Relaxed point defects in AuNa3O3 (P42/mnm)

Each is one defect in a periodic cell, named by the atoms that it adds and removes. Nearby atoms may have rearranged, and its site needn't be the most stable one. Unless it was free, the lattice is the bulk crystal's, which may come from another functional.

One O vacancy (Au12Na36O35, charge +1, atomic moments summing to 0.8 μB), loosely relaxed in r2SCAN:
83
Lattice="0 9.345 4.5234 -9.345 0 4.5234 9.345 0 9.0468" pbc="T T T"
Na -1.348 1.304 2.248
O -0.937 0.958 4.527
Au -8.199 1.07 4.534
Na -3.224 1.134 4.526
Au 1.114 1.093 4.536
O 1.094 3.089 4.532
Na -1.108 3.523 4.516
Na 1.117 5.835 4.526
Na -3.328 5.984 4.523
O -1.089 6.255 4.519
O 3.107 1.093 4.568
O -3.649 1.591 6.713
Na 3.552 1.177 6.785
Na -1.353 1.362 6.798
O 5.75 1.633 6.793
Na -8.165 3.543 6.803
Au -3.609 3.59 6.768
O -1.621 3.593 6.768
Na 1.189 3.555 6.783
O -5.673 3.724 6.78
O 3.724 3.776 6.794
O -3.73 5.649 6.799
O -7.785 5.764 6.783
Au -5.793 5.794 6.8
Na -1.162 5.799 6.79
O 1.595 5.774 6.777
Au 3.589 5.825 6.773
O -5.789 7.805 6.808
Na 1.304 7.991 6.8
Na -3.553 8.163 6.793
Na -5.83 1.119 6.901
O 8.196 0.899 9.016
O -0.974 0.986 9.035
Au 1.087 1.105 9.025
O 3.085 1.08 9.002
Na 5.786 1.104 9.047
Na -3.51 1.151 9.038
O 1.082 3.098 9.033
Na 3.32 3.332 9.033
Na -1.126 3.539 9.045
Na 6.035 6.029 9.046
O -1.059 6.243 9.047
Na -5.877 8.086 9.049
O -3.077 8.25 9.045
O -8.41 8.367 9.047
Na -6.015 3.347 9.073
Na 1.151 5.822 9.054
Na -3.294 6.013 9.055
Au -1.075 8.235 9.05
Na 3.52 8.212 9.058
O 0.984 8.375 9.061
Na 3.508 1.139 11.195
Na -1.367 1.357 11.276
Na 1.151 3.528 11.297
Au 5.761 3.526 11.316
O 7.76 3.539 11.293
Au -3.564 3.625 11.317
O -1.565 3.606 11.325
O 3.7 3.641 11.323
O 5.643 5.58 11.298
O -3.693 5.69 11.31
O 1.586 5.728 11.328
Au 3.577 5.722 11.313
Na -1.139 5.815 11.319
Na 8.173 5.766 11.292
O 3.599 7.707 11.303
O -5.773 7.845 11.286
Na 1.361 7.983 11.309
Na 5.8 8.143 11.297
Na -3.533 8.171 11.306
O 5.713 1.524 11.368
O 1.22 3.029 13.579
Na -1.077 3.451 13.565
Na 3.376 3.536 13.573
Na 1.125 5.924 13.569
O -1.083 6.276 13.579
Na 3.531 8.206 13.556
O 6.199 8.215 13.565
Au 8.202 8.23 13.559
O -3.102 8.283 13.571
Au -1.106 8.267 13.568
O 0.957 8.391 13.557
Na 1.289 7.998 15.821

One Na vacancy (Au12Na35O36, charge -1), loosely relaxed in r2SCAN:
83
Lattice="0 9.345 4.5234 -9.345 0 4.5234 9.345 0 9.0468" pbc="T T T"
Na -1.351 1.393 2.264
O -6.305 1.011 4.522
O -0.96 0.987 4.515
Au -8.284 1.058 4.522
Au 1.1 1.102 4.507
O 3.096 1.077 4.488
Na -3.685 1.22 4.514
O 1.087 3.094 4.489
Na -1.124 3.539 4.497
Na 1.109 5.814 4.522
O -1.12 6.209 4.521
Au -1.136 8.21 4.522
Na -5.818 1.403 6.7
Na -7.948 3.51 6.699
Na 3.536 1.063 6.785
Na -1.351 1.342 6.768
O -3.573 1.579 6.808
O 5.739 1.555 6.784
Na 1.064 3.539 6.783
Au -3.535 3.58 6.844
O -1.528 3.582 6.778
O 3.668 3.67 6.787
O -3.665 5.642 6.836
O -7.731 5.741 6.811
O 1.548 5.739 6.79
Au 3.544 5.734 6.785
Au -5.731 5.754 6.839
Na -1.202 5.808 6.793
O -5.733 7.743 6.777
Na 1.354 7.998 6.775
Na -3.556 8.241 6.793
O -5.571 3.715 6.955
O -0.968 0.957 9.047
Na -3.53 1.117 9.05
Na 5.818 1.114 9.049
Na 3.306 3.312 8.977
Na 1.113 5.821 9.046
Na 6.057 6.018 9.006
Na -5.865 8.182 9.039
Na 3.495 8.216 9.021
O -8.421 8.324 9.041
Au -1.108 8.277 9.049
O 0.957 8.381 9.045
O 8.326 0.923 9.052
Au 1.097 1.099 9.061
O 3.09 1.084 9.077
O 1.074 3.093 9.08
Na -6.029 3.308 9.12
Na -1.134 3.493 9.068
Na -3.335 6.073 9.079
O -1.098 6.28 9.06
O -3.102 8.329 9.053
O 3.716 3.776 11.14
Au 3.577 5.812 11.249
Na -1.34 1.362 11.318
O 5.746 1.621 11.283
Au -3.612 3.551 11.307
O -1.63 3.588 11.31
Au 5.754 3.619 11.251
O 7.745 3.616 11.311
O -3.743 5.609 11.303
O 5.641 5.686 11.251
Na -1.074 5.767 11.306
O 1.577 5.777 11.288
Na 8.238 5.793 11.298
O -5.763 7.717 11.301
O 3.582 7.821 11.311
Na 1.342 7.995 11.321
Na 5.812 8.142 11.298
Na -3.579 8.264 11.303
Na 3.514 1.395 11.384
Na 1.408 3.536 11.396
O 1.011 3.035 13.564
Na -1.161 3.489 13.574
Na 1.207 5.689 13.579
Na 5.967 5.976 13.569
O -1.031 6.244 13.559
Au -1.075 8.238 13.566
Na 3.543 8.221 13.593
O 6.208 8.23 13.572
O -3.072 8.252 13.553
O 0.981 8.381 13.576
Na 1.39 7.988 15.828

One Au vacancy (Au11Na36O36, charge -3), loosely relaxed in r2SCAN:
83
Lattice="0 9.345 4.5234 -9.345 0 4.5234 9.345 0 9.0468" pbc="T T T"
Na -1.323 1.273 2.183
O -0.891 0.932 4.503
Na -3.533 1.14 4.498
Au 1.155 1.097 4.51
O 3.151 1.113 4.504
O 1.075 3.086 4.504
Na -6.165 3.175 4.526
Na -1.13 3.659 4.486
Na 1.03 5.847 4.544
O -1.205 6.042 4.498
Au -1.228 8.112 4.52
O -5.703 1.066 4.551
Na -5.737 1.27 6.72
Na -8.196 3.584 6.69
Na 1.284 8.003 6.717
Na 3.55 1.086 6.786
Na -1.299 1.371 6.754
O 5.734 1.554 6.768
Na 1.079 3.546 6.783
Au -3.519 3.592 6.841
O -1.509 3.603 6.804
O -5.575 3.719 6.842
O 3.666 3.667 6.785
O -3.686 5.653 6.836
O 1.548 5.727 6.799
Au 3.54 5.737 6.789
Au -5.766 5.786 6.84
Na -1.235 5.841 6.776
O -5.807 7.775 6.823
Na -3.608 8.248 6.833
O -3.492 1.599 6.876
O -7.747 5.785 6.871
O 8.1 0.769 9.024
Na 5.851 1.031 9.02
O -0.969 1.076 9.05
Na 3.357 3.305 9.043
Na 1.156 5.84 9.017
Na 6.075 6.03 8.997
Na 3.516 8.229 9.012
O 1.073 8.375 9.037
O 3.087 1.079 9.062
Na -3.501 1.16 9.074
Au 1.099 1.156 9.057
O 1.113 3.152 9.065
Na -6.044 3.358 9.052
Na -1.116 3.521 9.075
Na -3.32 6.078 9.093
O -1.049 6.214 9.087
O -8.576 8.095 9.059
Au -1.002 8.216 9.063
O -2.964 8.276 9.052
Na -6.283 8.363 9.057
O 5.784 1.599 11.22
O 1.596 5.849 11.215
Au 3.59 5.825 11.247
Na -3.633 8.336 11.236
Au -3.608 3.545 11.297
O 7.778 3.541 11.259
O -1.624 3.55 11.313
Au 5.788 3.581 11.252
O 3.72 3.769 11.258
O -3.74 5.609 11.306
O 5.651 5.661 11.251
Na 8.247 5.743 11.254
O -5.797 7.72 11.296
O 3.601 7.835 11.281
Na 1.366 8.04 11.335
Na 5.839 8.111 11.314
Na 3.58 1.152 11.403
Na -1.33 1.294 11.369
Na 1.274 3.606 11.375
Na -1.002 5.705 11.38
O 1.07 3.642 13.543
O -3.13 8.3 13.528
Na -0.979 3.065 13.555
Na 1.141 5.813 13.592
Na 5.933 5.937 13.567
O -1.069 6.386 13.56
O 6.044 8.143 13.591
Na 3.658 8.219 13.601
Au -1.128 8.348 13.55
O 0.933 8.456 13.584
Na 1.272 8.022 15.904

One Au vacancy (Au11Na36O36, charge -2, atomic moments summing to 0.8 μB), relaxed in r2SCAN:
83
Lattice="0 9.345 4.5234 -9.345 0 4.5234 9.345 0 9.0468" pbc="T T T"
Na -1.346 1.265 2.206
O -0.915 0.945 4.511
Na -3.564 1.143 4.512
Au 1.133 1.094 4.517
O 3.131 1.108 4.508
O -5.816 1.166 4.53
O 1.076 3.084 4.513
Na -5.997 3.341 4.524
Na -1.128 3.659 4.493
Na 1.048 5.86 4.537
O -1.182 6.072 4.502
Na -8.184 3.547 6.745
Na 1.27 7.992 6.72
Na 3.549 1.094 6.785
Na -5.777 1.273 6.751
Na -1.32 1.367 6.758
O -3.533 1.593 6.838
O 5.733 1.575 6.767
Na 1.089 3.548 6.784
Au -3.537 3.591 6.834
O -1.534 3.601 6.805
O -5.593 3.722 6.837
O 3.696 3.697 6.784
O -3.695 5.651 6.83
O 1.569 5.731 6.8
O -7.753 5.754 6.827
Au -5.771 5.786 6.83
Na -1.222 5.84 6.774
Au 3.557 5.763 6.786
O -5.801 7.778 6.832
Na -3.583 8.217 6.813
O 8.129 0.802 9.04
O -0.972 1.039 9.047
Na 5.863 1.055 9.029
Na 3.354 3.309 9.026
Na 1.146 5.83 9.027
Na 6.08 6.022 9.003
O -8.545 8.123 9.044
Na 3.502 8.226 9.01
O 1.036 8.373 9.041
Na -3.515 1.148 9.064
Au 1.095 1.135 9.051
O 3.086 1.079 9.054
O 1.107 3.133 9.059
Na -6.039 3.355 9.065
Na -1.121 3.509 9.077
Na -3.33 6.08 9.083
O -1.062 6.235 9.072
Au -1.033 8.235 9.061
O -3.005 8.287 9.052
Na -6.275 8.365 9.054
Na 3.551 1.158 11.345
O 5.76 1.593 11.266
O 7.783 3.542 11.254
Au -3.583 3.563 11.305
O -1.593 3.558 11.33
Na 1.273 3.568 11.34
Au 5.79 3.575 11.261
O 3.724 3.749 11.258
O -3.72 5.63 11.305
Na -1.049 5.747 11.348
O 5.649 5.651 11.254
O 1.59 5.811 11.254
Au 3.589 5.806 11.257
Na 8.219 5.757 11.276
O -5.793 7.752 11.28
O 3.596 7.808 11.282
Na 1.361 8.022 11.331
Na 5.835 8.123 11.316
Na -3.602 8.29 11.266
Na -1.35 1.279 11.364
O -3.111 8.286 13.543
Na -0.978 3.072 13.557
O 1.171 3.524 13.561
Na 1.148 5.775 13.58
Na 5.959 5.968 13.566
O -1.054 6.342 13.563
Au 8.141 8.144 13.566
Na 3.655 8.22 13.598
O 6.07 8.169 13.586
Au -1.11 8.315 13.556
O 0.946 8.432 13.578
Na 1.265 7.99 15.881

One interstitial O atom (Au12Na36O37, charge -2), loosely relaxed in r2SCAN:
85
Lattice="0 9.345 4.5234 -9.345 0 4.5234 9.345 0 9.0468" pbc="T T T"
Na -1.363 1.364 2.253
O -0.984 0.985 4.522
O -6.266 1.096 4.527
Au 1.065 1.116 4.527
O 3.059 1.083 4.53
Na -3.512 1.395 4.509
O 1.007 3.108 4.536
Na -5.811 3.375 4.532
Na -1.392 3.518 4.514
O -3.632 3.63 4.525
Na 1.089 5.74 4.525
Na -3.377 5.808 4.535
O -1.094 6.263 4.528
Na 3.552 1.093 6.781
Na -5.804 1.34 6.788
Na -1.367 1.365 6.782
O 5.754 1.575 6.784
Na -8.273 3.548 6.783
Na 0.921 3.573 6.794
O 3.714 3.701 6.78
O -7.759 5.736 6.797
O 1.587 5.739 6.788
Na -1.336 5.798 6.791
Au 3.576 5.761 6.779
O -5.738 7.756 6.795
Na 1.356 7.98 6.768
Na -3.548 8.26 6.781
O -3.58 1.513 6.9
O -1.513 3.577 6.901
O -5.65 3.704 6.942
O -3.706 5.649 6.941
Au -5.752 5.749 6.865
Au -3.553 3.552 6.959
O 3.091 1.039 9.037
O 8.371 0.971 9.021
Au 1.104 1.081 9.049
Na 5.877 1.121 9.001
Na 3.352 3.274 8.977
Na 1.114 5.815 9.038
Na 6.053 5.988 8.974
Na 3.531 8.225 9.033
Na -5.745 8.258 9.045
Au -1.118 8.281 9.049
O -8.392 8.392 9.045
O 0.952 8.392 9.041
O -0.959 0.954 9.063
Na -3.475 1.152 9.087
O 1.088 3.075 9.052
Na -6.063 3.315 9.111
Na -1.156 3.469 9.09
Na -3.323 6.069 9.11
O -1.089 6.289 9.055
O -3.11 8.34 9.059
Au 5.786 3.554 11.139
O 5.771 1.522 11.183
O 7.819 3.57 11.184
O 3.686 3.712 11.156
O 5.626 5.655 11.155
Au 3.579 5.758 11.228
Na 3.574 1.234 11.308
Na -1.344 1.351 11.304
Na 1.303 3.53 11.301
Au -3.571 3.568 11.301
O -1.578 3.594 11.307
O -3.709 5.626 11.299
Na -1.098 5.794 11.302
O 1.564 5.755 11.3
Na 8.097 5.766 11.309
O -5.745 7.751 11.305
O 3.586 7.773 11.295
Na 1.355 7.984 11.314
Na 5.81 8.038 11.299
Na -3.575 8.422 11.316
O 1.13 3.109 13.548
Na -1.126 3.469 13.526
O 6.236 8.21 13.546
Au 1.097 1.112 13.561
Na 1.157 5.748 13.583
O -1.054 6.249 13.561
Au -1.089 8.236 13.573
Na 3.595 8.174 13.581
Au 8.233 8.244 13.557
O -3.084 8.253 13.574
O 0.973 8.365 13.576
Na 1.376 7.964 15.844

One interstitial O atom (Au12Na36O37, charge -1, atomic moments summing to 0.8 μB), loosely relaxed in r2SCAN:
85
Lattice="0 9.345 4.5234 -9.345 0 4.5234 9.345 0 9.0468" pbc="T T T"
Na -1.356 1.36 2.25
O -0.991 0.991 4.518
O -6.259 1.086 4.525
Au 1.061 1.118 4.524
O 3.055 1.088 4.53
Na -3.513 1.31 4.514
O 1.009 3.112 4.528
Na -5.871 3.352 4.535
Na -1.315 3.514 4.513
O -3.618 3.614 4.524
Na 1.103 5.76 4.53
Na -3.356 5.869 4.534
O -1.089 6.256 4.523
Na 3.544 1.114 6.782
Na -5.819 1.291 6.795
Na -1.353 1.356 6.783
O 5.756 1.575 6.786
Na -8.264 3.548 6.783
Na 0.961 3.566 6.792
O 3.717 3.697 6.779
O -7.747 5.734 6.796
Au -5.748 5.745 6.843
O 1.59 5.739 6.792
Na -1.289 5.811 6.792
Au 3.583 5.755 6.785
O -5.739 7.743 6.793
Na 1.353 7.98 6.773
Na -3.549 8.252 6.78
O -3.582 1.539 6.876
Au -3.553 3.553 6.94
O -1.538 3.581 6.872
O -5.629 3.691 6.898
O -3.694 5.628 6.895
O 8.374 0.968 9.03
Au 1.1 1.081 9.046
O 3.09 1.051 9.041
Na 5.87 1.107 9.003
Na 3.328 3.294 8.988
Na 1.115 5.83 9.039
Na 6.045 6.017 8.982
Na 3.516 8.224 9.036
Au -1.122 8.284 9.047
O -8.392 8.39 9.044
O 0.946 8.397 9.043
O -0.962 0.958 9.055
Na -3.486 1.13 9.089
O 1.087 3.075 9.051
Na -6.079 3.323 9.098
Na -1.132 3.479 9.085
Na -3.33 6.079 9.096
O -1.093 6.291 9.052
Na -5.769 8.237 9.052
O -3.116 8.334 9.05
O 5.76 1.555 11.208
Au 5.777 3.563 11.156
O 7.786 3.585 11.206
O 3.7 3.707 11.204
O 5.633 5.642 11.199
Na 3.551 1.208 11.305
Na -1.341 1.346 11.303
Na 1.275 3.532 11.304
Au -3.571 3.569 11.3
O -1.577 3.59 11.305
O -3.703 5.624 11.297
Na -1.117 5.799 11.301
O 1.573 5.754 11.3
Au 3.578 5.762 11.251
Na 8.122 5.794 11.301
O -5.747 7.747 11.311
O 3.586 7.766 11.296
Na 1.35 7.988 11.313
Na 5.811 8.067 11.301
Na -3.574 8.387 11.312
Na -1.11 3.476 13.526
Au 1.1 1.106 13.564
O 1.128 3.105 13.558
Na 1.151 5.767 13.58
O -1.058 6.252 13.562
Au -1.087 8.242 13.571
Na 3.571 8.185 13.577
O 6.238 8.214 13.556
Au 8.236 8.243 13.562
O -3.082 8.257 13.572
O 0.973 8.366 13.576
Na 1.372 7.967 15.842

One interstitial Na atom (Au12Na37O36, charge +1), loosely relaxed in r2SCAN:
85
Lattice="0 9.345 4.5234 -9.345 0 4.5234 9.345 0 9.0468" pbc="T T T"
Na -1.279 1.361 2.197
Na -3.056 1.414 4.41
Au -8.306 1.031 4.545
O -0.868 1.032 4.507
O 3.164 1.136 4.533
Au 1.171 1.156 4.517
O 1.13 3.153 4.504
Na -6.046 3.275 4.515
Na -1.075 3.705 4.54
Na 1.066 5.748 4.531
O -1.144 6.202 4.543
O -6.315 0.982 4.636
Na -4.648 0.011 5.675
O -3.673 1.682 6.681
Na 3.544 1.151 6.801
Na -1.377 1.386 6.775
O 5.763 1.504 6.762
Na 1.231 3.531 6.796
O -1.624 3.63 6.776
Na -8.357 3.652 6.767
Au -3.614 3.671 6.776
O 3.738 3.654 6.844
O -5.673 3.822 6.782
O -3.731 5.723 6.836
O 1.648 5.746 6.759
Au 3.638 5.703 6.772
O -7.791 5.826 6.792
Na -1.208 5.847 6.822
Au -5.8 5.858 6.794
O -5.799 7.852 6.775
Na 1.418 7.981 6.804
Na -3.569 8.27 6.834
Na -6.059 1.641 6.887
O 8.335 0.916 9.006
O -0.985 0.951 8.996
Na -3.568 1.104 8.992
Au 1.084 1.088 9.019
Na 5.823 1.115 9.032
O 1.081 3.082 9.04
Na -1.14 3.427 9.03
Na 1.169 5.781 9.028
Na -6.269 7.965 8.951
Na 3.595 8.239 9.004
O 1.042 8.438 9.015
O 3.075 1.062 9.066
Na 3.33 3.281 9.092
Na -5.984 3.414 9.103
Na 6.019 5.941 9.092
Na -3.271 6.077 9.061
O -1.029 6.327 9.084
O -8.462 8.315 9.052
Au -1.008 8.314 9.063
O -3.001 8.374 9.145
O -5.63 7.694 11.213
Na -1.354 1.281 11.265
O 5.787 1.56 11.288
Au -3.541 3.49 11.309
O -1.549 3.516 11.281
Na 1.174 3.473 11.318
Au 5.777 3.559 11.312
O 7.778 3.595 11.311
O 3.717 3.662 11.341
O -3.65 5.536 11.313
O 5.621 5.613 11.331
Na -0.942 5.684 11.301
O 1.563 5.709 11.309
Au 3.562 5.73 11.314
Na 8.101 5.839 11.299
O 3.58 7.72 11.276
Na 1.36 7.975 11.263
Na 5.778 8.199 11.314
Na 3.566 1.074 11.354
Na -3.238 7.714 11.414
Na -1.151 3.472 13.545
O -1.095 6.242 13.543
Au -1.113 8.237 13.548
Na 3.52 8.214 13.545
O 0.945 8.371 13.51
O 1.061 3.019 13.608
Na 1.136 5.9 13.569
Na 5.952 6.023 13.595
O -3.112 8.227 13.581
O 6.194 8.242 13.59
Au 8.179 8.199 13.57
Na 1.263 8.041 15.767

One interstitial Au atom (Au13Na36O36, charge +1), loosely relaxed in r2SCAN:
85
Lattice="0 9.345 4.5234 -9.345 0 4.5234 9.345 0 9.0468" pbc="T T T"
Na -1.285 1.434 2.287
Au -3.486 1.834 4.365
O -0.777 0.992 4.504
Au 1.242 1.172 4.483
O 3.258 1.202 4.47
O 1.122 3.175 4.466
Na -1.141 3.582 4.513
Na 0.97 5.663 4.505
O -1.204 6.256 4.542
O -6.418 0.937 4.605
O -3.655 1.726 6.435
Na -1.388 1.399 6.681
Na -8.343 3.695 6.722
O -5.687 3.853 6.73
O 1.645 5.762 6.693
Na 3.559 1.158 6.784
O 5.783 1.537 6.768
Na -6.029 1.615 6.791
Na 1.255 3.539 6.768
Au -3.622 3.722 6.76
O -1.632 3.664 6.796
O 3.743 3.671 6.812
Au 3.638 5.721 6.755
O -7.791 5.886 6.804
Au -5.803 5.895 6.805
Na -1.128 5.852 6.806
Na 1.387 7.994 6.799
O -3.737 5.742 6.883
O -5.787 7.891 6.853
Na -3.519 8.177 6.919
O -0.93 1.057 8.954
Na -3.623 1.178 8.995
Au 1.142 1.174 9.023
O 1.145 3.17 9.033
Na -1.079 3.485 9.02
Na 1.25 5.762 9.009
Na -6.445 7.863 8.99
Na 3.588 8.291 8.977
O 1.144 8.456 9.004
O 8.233 0.976 9.052
O 3.137 1.13 9.105
Na 5.808 1.171 9.059
Na 3.385 3.35 9.074
Na -5.994 3.463 9.063
Na -3.165 5.982 9.095
Na 6.072 6.046 9.059
O -0.925 6.288 9.058
O -8.576 8.349 9.059
Au -0.915 8.278 9.059
O -2.889 8.231 9.164
Na -4.665 9.19 9.963
O 7.804 3.718 11.242
Au 5.798 3.754 11.221
O -5.648 7.709 11.21
Na -1.331 1.352 11.254
Au -3.534 3.527 11.307
Na 1.23 3.549 11.311
O -1.544 3.581 11.267
O 3.74 3.825 11.297
O -3.655 5.569 11.333
Na -0.872 5.741 11.295
O 1.588 5.805 11.323
O 5.646 5.779 11.269
Au 3.578 5.878 11.295
Na 8.131 5.941 11.285
O 3.592 7.869 11.279
Na 1.368 8.058 11.271
Na 5.799 8.328 11.309
Na 3.57 1.004 11.39
O 5.803 1.737 11.369
Na -3.226 7.759 11.41
Na 3.293 3.276 13.504
Na -1.147 3.495 13.517
O -1.055 6.354 13.525
Au -1.07 8.344 13.526
O 0.989 8.463 13.526
Au 0.95 1.053 13.594
O 1.053 3.041 13.574
Na 1.168 6.007 13.576
Na 5.925 6.04 13.59
Au 8.083 8.25 13.602
O -3.067 8.342 13.552
Na 3.605 8.274 13.576
O 6.093 8.283 13.649
Na 1.26 8.107 15.779

One interstitial Au atom (Au13Na36O36, charge +2, atomic moments summing to 0.9 μB), loosely relaxed in r2SCAN:
85
Lattice="0 9.345 4.5234 -9.345 0 4.5234 9.345 0 9.0468" pbc="T T T"
Na -1.326 1.383 2.231
O 1.06 3.096 4.414
O -0.964 0.957 4.489
Au -8.278 1.058 4.527
Na -3.372 1.128 4.456
Au 1.078 1.109 4.5
O 3.068 1.136 4.48
Na -1.156 3.627 4.52
Na 1.119 5.897 4.498
O -1.107 6.229 4.503
O -6.284 1.083 4.554
Na 1.149 3.539 6.74
Au -4.675 0 6.762
Na 3.511 1.183 6.77
Na -1.234 1.37 6.765
O 5.736 1.52 6.778
O -3.442 1.593 6.76
Na -6.61 1.846 6.77
Au -3.576 3.615 6.772
O -1.583 3.601 6.786
O 3.689 3.705 6.774
Na -8.604 3.792 6.762
O -5.616 3.791 6.769
O -3.673 5.637 6.769
O 1.597 5.739 6.755
Au 3.588 5.727 6.769
O -7.721 5.83 6.778
Au -5.742 5.833 6.77
Na -1.165 5.809 6.796
O -5.728 7.823 6.759
Na 1.234 7.969 6.779
Na -3.514 8.215 6.775
O 8.371 0.938 9.031
O -0.945 0.988 9.043
Au 1.122 1.118 9.039
O 3.109 1.087 9.037
Na 5.817 1.123 9.039
O 1.112 3.112 9.034
Na 3.361 3.311 9.043
Na -6.043 3.416 9.045
Na -1.117 3.434 9.044
Na 1.161 5.695 9.022
Na -3.29 5.936 9.017
Na 6.013 5.967 9.047
Na -5.943 8.18 8.984
Au -1.064 8.241 9.047
O -8.401 8.35 9.017
Na -3.43 1.148 9.075
O -1.047 6.255 9.121
O -3.053 8.212 9.064
Na 3.382 8.217 9.087
O 0.978 8.395 9.057
Na 3.586 1.097 11.304
Na -1.35 1.298 11.303
O 5.783 1.582 11.292
Na 1.316 3.437 11.335
Au -3.588 3.511 11.29
O -1.608 3.515 11.287
Au 5.776 3.578 11.295
O 7.771 3.634 11.271
O 3.722 3.679 11.307
O -3.716 5.552 11.294
Na -0.742 5.56 11.301
O 5.629 5.636 11.286
O 1.58 5.696 11.318
Au 3.575 5.742 11.298
Na 8.018 5.899 11.257
Na -2.743 7.507 11.298
O -5.903 7.749 11.298
O 3.58 7.734 11.294
Na 1.349 7.951 11.307
Na 5.766 8.268 11.281
Na -1.161 3.427 13.527
Na 3.332 3.369 13.547
Na 5.99 6.033 13.548
O -1.078 6.288 13.461
Na 3.571 8.228 13.542
Au 8.224 8.222 13.547
O -3.06 8.251 13.516
Au -1.066 8.279 13.538
O 6.237 8.256 13.547
O 0.975 8.402 13.549
Na 1.166 5.926 13.586
O 1.08 3.047 13.659
Na 1.356 8.045 15.8

O in place of one Na atom (Au12Na35O37, charge +1), loosely relaxed in r2SCAN:
84
Lattice="0 9.345 4.5234 -9.345 0 4.5234 9.345 0 9.0468" pbc="T T T"
Na -1.351 1.339 2.243
O -0.961 0.974 4.512
Au -8.165 1.068 4.51
O -6.175 1.085 4.508
Na -3.538 1.144 4.501
Au 1.098 1.105 4.523
O 3.087 1.08 4.509
O 1.087 3.094 4.505
Na -1.115 3.571 4.51
Na 1.203 5.817 4.519
O -1.004 6.187 4.518
Au -0.959 8.179 4.512
Na -3.526 8.117 6.726
Na 3.56 0.991 6.758
Na -5.809 1.238 6.777
Na -1.374 1.349 6.753
O 5.731 1.539 6.817
O -3.599 1.598 6.783
Na -8.193 3.55 6.77
Na 1.119 3.529 6.785
Au -3.551 3.581 6.781
O -1.567 3.593 6.788
O -5.608 3.731 6.752
O 3.688 3.654 6.812
O -3.679 5.641 6.785
O -7.725 5.744 6.772
O 1.565 5.729 6.822
Au 3.557 5.717 6.797
Au -5.741 5.77 6.808
Na -1.103 5.804 6.789
Na 1.359 7.989 6.799
O -5.709 7.72 6.977
O 8.484 0.891 9.05
Au 0.932 1.045 9.05
Na 5.838 1.005 9.05
O 2.942 1.176 9.041
Na -3.339 6.038 9.036
Na 5.95 5.987 9.049
Na 3.64 8.25 8.957
O -3.099 8.283 9.035
O -8.245 8.354 9.029
O -1.084 0.938 9.051
Na -3.531 1.131 9.053
O 1.029 3.028 9.052
Na -6.015 3.314 9.063
Na 3.269 3.419 9.059
Na -1.155 3.565 9.057
Na 1.136 5.99 9.07
O -1.095 6.27 9.06
Na -5.81 8.214 9.147
Au -1.111 8.26 9.052
O 0.947 8.395 9.071
O 3.584 7.705 11.112
Na 3.625 0.812 11.312
Na -1.371 1.317 11.348
O 5.737 1.58 11.267
Au -3.595 3.528 11.322
Na 1.144 3.526 11.315
O -1.602 3.56 11.312
Au 5.756 3.563 11.299
O 7.739 3.583 11.294
O 3.7 3.721 11.303
O -3.731 5.585 11.292
O 5.617 5.623 11.313
O 1.568 5.735 11.303
Na -1.179 5.78 11.31
Au 3.556 5.759 11.277
Na 8.13 5.807 11.308
O -5.754 7.699 11.313
Na -3.544 8.127 11.292
Na 1.407 7.996 11.383
Na 5.724 8.196 11.406
Na 3.328 3.324 13.535
O 1.094 3.05 13.571
Na -1.119 3.531 13.565
Na 1.154 5.967 13.567
Na 6.018 6.035 13.567
O -1.151 6.228 13.569
O -3.242 8.235 13.58
Au -1.256 8.21 13.573
O 6.44 8.216 13.575
O 0.772 8.352 13.574
O 3.6 9.262 13.558
Na 1.435 7.979 15.757

O in place of one Na atom (Au12Na35O37, charge -1), loosely relaxed in r2SCAN:
84
Lattice="0 9.345 4.5234 -9.345 0 4.5234 9.345 0 9.0468" pbc="T T T"
Na -1.387 1.252 2.216
Au -8.151 1.032 4.547
O -0.949 0.986 4.523
Na -3.591 1.124 4.516
Au 1.106 1.14 4.532
O 3.102 1.173 4.527
O 1.069 3.136 4.528
Na -1.146 3.572 4.511
Na 1.164 5.869 4.518
O -1.065 6.174 4.512
Au -0.971 8.179 4.514
O -6.149 1.083 4.575
Na -6.045 3.322 4.57
Na -3.536 8.233 6.75
Na -5.792 1.298 6.804
Na 3.432 1.279 6.842
Na -1.344 1.359 6.785
O -3.571 1.583 6.794
Na -8.22 3.566 6.784
Au -3.547 3.581 6.798
O -1.548 3.602 6.797
Na 1.051 3.593 6.803
O -5.608 3.701 6.789
O 3.691 3.726 6.826
O -3.669 5.639 6.808
O -7.732 5.765 6.787
Au -5.734 5.777 6.828
Na -1.185 5.83 6.796
O 1.584 5.776 6.811
Au 3.58 5.779 6.804
Na 1.373 8.011 6.814
O 5.691 1.592 6.855
O -5.688 7.742 6.955
Na 3.637 8.377 8.884
Na 5.214 0.774 9.016
O 8.512 0.881 9.046
O -8.243 8.311 9.041
O -1.087 1.046 9.08
Na -3.532 1.197 9.088
Au 0.995 1.182 9.085
O 2.96 1.21 9.145
O 1.015 3.182 9.07
Na -6.041 3.407 9.071
Na 3.257 3.39 9.092
Na -1.185 3.526 9.084
Na 1.14 5.86 9.086
Na -3.317 6.074 9.059
Na 5.998 6.058 9.068
O -1.064 6.275 9.078
Na -5.828 8.216 9.111
O -3.048 8.289 9.054
Au -1.062 8.272 9.071
O 1.004 8.421 9.085
O 3.664 7.51 10.849
Na 3.499 1.011 11.34
O 5.728 1.431 11.264
Au 5.758 3.424 11.31
O 7.753 3.494 11.285
O 5.635 5.475 11.297
O -3.703 5.646 11.322
Au 3.579 5.579 11.267
O 1.577 5.707 11.346
Na -1.113 5.794 11.349
Na 8.134 5.751 11.294
O -5.729 7.765 11.291
Na -3.513 8.217 11.306
Na -1.428 1.314 11.389
Na 1.114 3.5 11.355
O 3.693 3.545 11.4
Au -3.592 3.578 11.351
O -1.596 3.579 11.351
Na 1.467 8.033 11.406
Na 5.747 8.299 11.357
O 3.575 8.423 11.999
O 6.421 8.242 13.549
O 1.09 3.021 13.608
Na -1.153 3.342 13.583
Na 1.171 6.065 13.596
Na 5.951 6.083 13.564
O -1.112 6.333 13.592
O -3.211 8.306 13.59
Au -1.204 8.329 13.595
O 0.816 8.472 13.602
Na 1.473 8.026 15.758
